Tetragonal AgInGa4S4Se4 from first principles

AgInGa4S4Se4 was modelled from AgIn5S4Se4 (P-42m; itself a constructed crystal) by replacing 80% of the In by Ga in an ordered pattern.

The geometry is from HSE06 (our DFT code, 420 eV cutoff) under symmetry constraints. Values from r2SCAN (our DFT code) and the machine-learned potential PET-OMat-S follow a separate relaxation.

Computing times, on virtual CPUs of a shared AMD EPYC server
Method | k-points | One run
HSE06 (our DFT code) | 3×3×2 | 78 s on 2 CPUs
r2SCAN (our DFT code) | 4×4×2 | 59 s on 1 CPU
DD-PBE0 (our DFT code) | 3×3×1 | 75 s on 1 CPU
PET-OMat-S | n/a | under 1 s on 1 CPU
One run is the wall time to compute the 14-atom cell from scratch, at fixed geometry with those k-points, plus any analysis of its bands, orbitals and charges, which differs between methods. One run of DD-PBE0 (our DFT code) leaves out the run for its permittivity. Semilocal runs correct the energies, forces and stresses of HSE06 (our DFT code) for a coarse k-mesh, and a single run's time leaves them out.

The formation energy's elemental references include the S8 molecule. The HSE06 k-mesh is coarse, which can put its gap about 0.05 eV off.

Property | Method and value
Band gap (eV) | HSE06 gives 1.32, r2SCAN gives 0.78
Formation energy (eV/atom) | HSE06 gives −0.674, r2SCAN gives −0.692, PET-OMat-S gives −0.554
Volume per atom (Å³) | HSE06 gives 24.52, r2SCAN gives 24.20, PET-OMat-S gives 25.02
Bulk modulus (GPa) | PET-OMat-S gives 33
Harmonic-mean electron mass (m_e) | r2SCAN gives 0.198
Harmonic-mean hole mass (m_e) | r2SCAN gives 0.82

In HSE06 the gap is indirect. Local-orbital BLYP in the program SIESTA disagrees on the band gap, giving 0.18 eV. PBEsol in our DFT code disagrees on the band gap, giving 0.33 eV.

At 0 K, HSE06 finds no imaginary vibration at the zone centre. Its HSE06 energy of mixing from AgIn5S4Se4 and AgGa5S4Se4 in the P-42m structure is +10 meV/atom.

Tetragonal, P-42m (No. 111), with a = 5.388 Å, c = 11.826 Å
S 4n (0.232, 0.232, 0.6186)
Se 4n (0.269, 0.269, 0.1427)
Ag 1a (0, 0, 0)
In 1b (1/2, 1/2, 1/2)
Ga 4m (0, 1/2, 0.2616)

In has 4 S at 2.48 Å; Ga has 2 S at 2.38 and 2 Se at 2.37 Å; Ag has 4 Se at 2.65 Å.